Relaxed surfaces of Ni7O8 (Fm-3m)

Miller indices refer to the conventional cell with roughly a = 8.2 Å. A slab's termination, or an adsorbate's site, needn't be the most stable one. Unless it was free, the lattice is the bulk crystal's, which may come from another functional.

A (211) slab (49 Ni and 56 O atoms, net moment 8 μB), relaxed in r2SCAN:
105
Lattice="5.8422 0 0 0 14.3067 0 0 0 25.7609" pbc="T T F"
Ni 4.393 0.224 7.249
O 1.403 3.727 7.209
O 4.374 3.609 7.324
Ni 1.126 7.383 7.509
O 0.06 8.826 7.603
Ni 2.89 4.672 7.849
Ni 5.803 4.707 7.892
O 2.803 8.329 7.937
O 0.014 1.128 7.983
O 3.061 1.303 7.978
Ni 0.092 12.027 8.084
O 1.455 5.81 8.484
O 4.372 13.044 8.459
Ni 1.493 2.347 8.605
O 4.283 5.712 8.592
Ni 4.373 9.376 8.606
Ni 1.471 9.552 8.715
Ni 4.381 2.41 8.755
O 1.372 13.173 8.81
Ni 0.051 0.025 9.499
Ni 2.897 0.004 9.482
O 2.86 3.63 9.534
Ni 3.026 7.125 9.471
O 5.809 10.726 9.493
O 5.801 3.505 9.567
O 2.945 10.596 9.647
O 4.529 1.119 10.222
Ni 4.363 11.928 10.326
O 1.447 1.161 10.354
Ni 1.463 4.747 10.379
Ni 4.356 4.731 10.368
O 4.282 8.449 10.418
O 1.605 8.457 10.45
Ni 1.467 11.931 10.405
O 5.811 13.221 11.036
Ni 0.051 2.357 11.213
O 2.92 5.97 11.171
Ni 0.015 9.537 11.207
Ni 2.946 9.529 11.19
O 2.945 13.116 11.186
O 0.011 5.841 11.343
Ni 1.48 0.01 12.02
Ni 4.39 0.003 12.034
Ni 1.475 7.149 12.028
Ni 4.397 7.142 12.033
O 1.621 10.612 11.963
O 4.27 10.617 11.953
O 1.338 3.682 12.136
O 4.527 3.672 12.138
O 2.949 8.449 12.715
O 0.011 1.183 12.89
Ni 0.008 4.764 12.88
Ni 2.934 4.764 12.88
O 0.011 8.345 12.871
Ni 2.952 11.917 12.88
O 2.949 1.079 13.046
O 1.338 5.845 13.625
O 4.527 5.856 13.623
Ni 1.475 2.379 13.733
Ni 4.397 2.386 13.728
Ni 1.48 9.518 13.741
Ni 4.39 9.525 13.727
O 1.621 13.223 13.798
O 4.27 13.217 13.808
O 0.011 3.687 14.418
Ni 0.051 7.17 14.548
Ni 2.946 -0.001 14.571
O 2.92 3.558 14.59
O 2.945 10.719 14.575
Ni 0.015 14.297 14.554
O 5.811 10.614 14.725
O 1.605 1.071 15.311
O 4.282 1.079 15.343
Ni 1.463 4.781 15.382
Ni 4.356 4.797 15.393
O 1.447 8.367 15.407
Ni 1.467 11.904 15.356
Ni 4.363 11.907 15.435
O 4.529 8.409 15.539
O 2.945 13.239 16.114
O 2.86 5.898 16.227
O 5.801 6.023 16.193
Ni 3.026 2.403 16.29
Ni 0.051 9.502 16.262
Ni 2.897 9.524 16.279
O 5.809 13.109 16.267
Ni 4.381 7.118 17.006
O 1.372 10.662 16.951
Ni 1.471 14.282 17.046
Ni 4.373 0.152 17.155
O 4.283 3.816 17.169
Ni 1.493 7.181 17.156
O 1.455 3.718 17.277
O 4.372 10.791 17.302
Ni 0.092 11.808 17.676
O 2.803 1.199 17.824
O 3.061 8.225 17.783
O 0.014 8.4 17.778
Ni 5.803 4.821 17.869
Ni 2.89 4.856 17.912
O 0.06 0.702 18.158
Ni 1.126 2.145 18.252
O 4.374 5.919 18.437
Ni 4.393 9.304 18.512
O 1.403 5.801 18.552

A (210) slab (42 Ni and 48 O atoms, net moment 1.6 μB), relaxed in r2SCAN with the first 32 atoms held:
90
Lattice="8.2557 0 0 4.1214 9.2359 0 0 0 24.3807" pbc="T T F"
O 8.246 2.682 10.011
O 8.24 9.062 10.68
O 8.246 0.165 10.849
Ni 4.115 4.614 10.764
O 6.179 4.614 10.765
Ni 8.243 4.614 10.764
O 10.306 4.613 10.764
Ni 6.176 9.232 10.764
Ni 10.304 9.232 10.764
O 8.24 6.545 11.517
O 1.861 1.842 11.687
O 6.369 1.842 11.686
Ni 8.243 1.842 11.687
Ni 6.176 6.46 11.687
Ni 10.304 6.46 11.687
O 4.111 6.375 11.856
O 8.24 3.519 12.525
Ni 2.048 3.688 12.609
Ni 6.176 3.688 12.609
Ni 4.109 8.306 12.609
O 6.172 8.306 12.609
Ni 8.236 8.306 12.609
O 10.301 8.306 12.61
O 4.111 3.858 12.694
O 8.24 1.002 13.362
Ni 2.048 0.917 13.532
Ni 6.176 0.917 13.532
Ni 4.109 5.535 13.532
O 5.983 5.535 13.532
O 10.49 5.535 13.531
O 4.111 0.831 13.701
O 4.106 7.211 14.369
O 8.359 1.727 7.119
Ni 1.967 2.016 7.207
O 3.958 2.006 7.192
Ni 8.267 6.537 7.181
O 6.213 6.556 7.164
O 10.286 6.564 7.169
Ni 6.615 2.149 7.269
Ni 4.144 6.569 7.275
O 4.121 8.353 7.92
Ni 4.082 3.644 8.02
O 2.237 3.695 8.095
O 5.946 3.672 8.061
Ni 6.111 8.266 8.072
Ni 10.401 8.283 8.068
O 8.238 8.26 8.167
O 6.2 0.919 8.84
O 4.119 5.36 8.799
O 2.059 0.884 8.909
Ni 8.275 0.868 8.889
Ni 4.129 0.957 8.871
Ni 6.188 5.506 8.856
Ni 10.296 5.515 8.856
O 8.24 5.706 9.004
O 4.123 2.795 9.834
Ni 8.241 7.393 9.849
Ni 2.076 2.767 9.868
Ni 6.145 2.764 9.873
O 6.373 7.383 9.874
O 10.111 7.398 9.872
Ni 4.106 2.765 14.447
O 6.175 2.77 14.415
Ni 6.183 7.37 14.439
Ni 10.297 7.357 14.427
O 2.03 2.745 14.458
Ni 8.226 2.775 14.454
O 8.245 7.588 14.526
O 4.094 4.694 15.215
Ni 4.149 0.015 15.426
O 6.02 0.088 15.421
O 2.278 0.054 15.465
Ni 6.137 4.627 15.452
O 8.191 4.64 15.546
Ni 10.267 4.606 15.451
O 4.214 1.729 16.166
O 8.083 1.852 16.243
O 10.258 6.462 16.214
Ni 6.161 1.832 16.252
Ni 2.11 1.867 16.311
Ni 4.055 6.407 16.274
O 6.17 6.518 16.258
Ni 8.208 6.529 16.257
Ni 5.741 8.299 16.992
O 8.382 8.324 17.037
O 1.704 3.522 17.117
O 6.337 3.457 17.064
Ni 8.169 3.519 17.061
Ni 10.387 8.227 17.096
O 3.991 7.954 17.416
